Relaxed structures: La3Si3Sb

One point defect at a time was put into La3Si3Sb: Si-on-Sb antisite; C interstitial. The perfect cell has 28 atoms. Its lattice was held, and the atoms relaxed.

La3Si3Sb (P-6m2), relaxed in LDA (Quantum ESPRESSO):
{"group": "P-6m2", "cell": {"a": 4.622, "c": 9.901}, "sites": [["La", "1d", "1/3", "2/3", 0.5], ["La", "2i", "2/3", "1/3", 0.2032], ["Sb", "1a", 0, 0, 0], ["Si", "1c", "1/3", "2/3", 0], ["Si", "2g", 0, 0, 0.3712]]}

A neutral Si-on-Sb antisite in La3Si3Sb (P-6m2), 28-atom cell, relaxed in LDA (Quantum ESPRESSO):
{"group": "P-6m2", "cell": {"a": 9.244, "c": 9.901}, "sites": [["La", "1d", "1/3", "2/3", 0.5], ["La", "2g", 0, 0, 0.2052], ["La", "3k", 0.3323, 0.1662, 0.5], ["La", "6n", 0.5017, 0.0035, 0.2015], ["Sb", "3j", 0.1618, 0.3236, 0], ["Si", "1c", "1/3", "2/3", 0], ["Si", "1e", "2/3", "1/3", 0], ["Si", "2i", "2/3", "1/3", 0.3708], ["Si", "3j", 0.3677, 0.1839, 0], ["Si", "6n", 0.1668, 0.3337, 0.3705]]}

A neutral C interstitial in La3Si3Sb (P-6m2), 28-atom cell, relaxed in LDA (Quantum ESPRESSO):
29
Lattice="9.2445 0 0 -4.6222 8.006 0 0 0 9.9008" pbc="T T T"
Si 4.661 2.646 0.092
Sb 2.187 4.074 0.103
Sb -2.311 4.181 0.105
Sb -0.154 7.917 0.105
Sb 9.049 0.113 0.513
La 2.353 1.475 2.071
La 6.724 1.455 2.132
La 4.522 5.231 2.071
La -0.036 5.358 2.149
Si -4.609 7.998 3.327
Si -2.295 4.051 3.792
Si 2.19 4.073 3.77
Si -0.033 7.968 3.792
La 4.568 2.7 4.959
La -0.026 2.465 5.055
La -2.437 6.744 5.138
La 2.474 6.796 5.055
Si 4.687 0.07 6.239
Si 6.905 3.912 6.239
Si 2.208 4.062 6.204
Si -4.527 7.951 6.88
C -3.072 7.111 7.711
La -0.106 5.399 7.857
La 2.453 1.514 7.952
La 4.537 5.124 7.952
La 6.849 1.383 8.089
Si -2.69 6.89 9.482
Si -0.081 2.713 9.889
Si 2.232 6.72 9.889
